Relaxed structures: Al0.375Ga0.625As/Al0.1875Ga0.8125As on GaAs(001)

Each layer is strained to the substrate's lattice, and an alloy is one quasirandom cell.

A superlattice of the two layers (Al13As48Ga35), relaxed in r2SCAN:
96
Lattice="7.9917 0 0 0 7.9917 0 0 0 33.9489" pbc="T T T"
Ga 0 3.999 0.707
Ga 3.996 4 0.71
Al 0 7.988 0.71
Ga 3.996 7.989 0.711
As 1.997 0.003 2.125
As 5.995 0.003 2.125
As 1.997 3.993 2.125
As 5.994 3.993 2.125
Al 2 1.998 3.543
Al 5.992 1.998 3.543
Ga 2 5.992 3.537
Ga 5.992 5.992 3.537
As 0 1.997 4.955
As 3.996 1.997 4.956
As 0 5.995 4.957
As 3.996 5.997 4.957
Al 0 0.001 6.371
Al 3.996 0.003 6.375
Al 0 3.995 6.365
Ga 3.996 3.997 6.371
As 1.996 3.997 7.781
As 5.996 3.997 7.781
As 1.997 7.99 7.783
As 5.994 7.99 7.783
Ga 1.999 1.999 9.199
Ga 5.993 1.999 9.199
Ga 1.999 5.992 9.199
Ga 5.993 5.992 9.199
As 0 1.996 10.615
As 3.996 1.998 10.615
As 0 5.994 10.612
As 3.996 5.994 10.613
Ga 0 3.998 12.024
Ga 3.996 3.999 12.026
Al 0 7.988 12.027
Ga 3.996 7.989 12.028
As 1.996 0.003 13.443
As 5.996 0.003 13.443
As 1.999 3.993 13.442
As 5.993 3.993 13.442
Al 1.999 1.998 14.861
Al 5.993 1.998 14.861
Ga 1.999 5.992 14.853
Ga 5.993 5.992 14.853
As 0 1.996 16.27
As 3.996 1.999 16.271
As 0 5.996 16.271
As 3.996 5.993 16.271
Al 0 0.001 17.686
Ga 3.996 0 17.688
Ga 0 3.997 17.684
Ga 3.996 3.997 17.686
As 1.999 3.997 19.099
As 5.993 3.997 19.099
As 1.997 7.991 19.099
As 5.995 7.991 19.099
Ga 2 1.998 20.512
Ga 5.992 1.998 20.513
Ga 2 5.994 20.514
Ga 5.992 5.994 20.514
As 0 1.998 21.929
As 3.996 1.999 21.93
As 0 5.994 21.93
As 3.996 5.993 21.931
Al 0 0 23.338
Ga 3.996 0 23.346
Al 0 3.996 23.338
Ga 3.996 3.996 23.346
As 1.995 0 24.756
As 5.997 0 24.756
As 1.996 3.996 24.755
As 5.996 3.996 24.755
Ga 2.001 1.999 26.172
Ga 5.991 1.999 26.172
Ga 2.001 5.992 26.172
Ga 5.991 5.992 26.172
As 0 1.996 27.587
As 3.996 1.997 27.589
As 0 5.996 27.587
As 3.996 5.994 27.589
Al 0 0 29.001
Ga 3.996 0 29.005
Ga 0 3.996 28.998
Ga 3.996 3.996 29.001
As 1.996 0 30.416
As 5.996 0 30.416
As 1.999 3.995 30.414
As 5.993 3.995 30.414
Ga 1.999 1.999 31.831
Ga 5.993 1.999 31.831
Ga 1.999 5.992 31.829
Ga 5.993 5.992 31.829
As 0 1.996 33.247
As 3.996 2 33.247
As 0 5.995 33.243
As 3.996 5.993 33.244
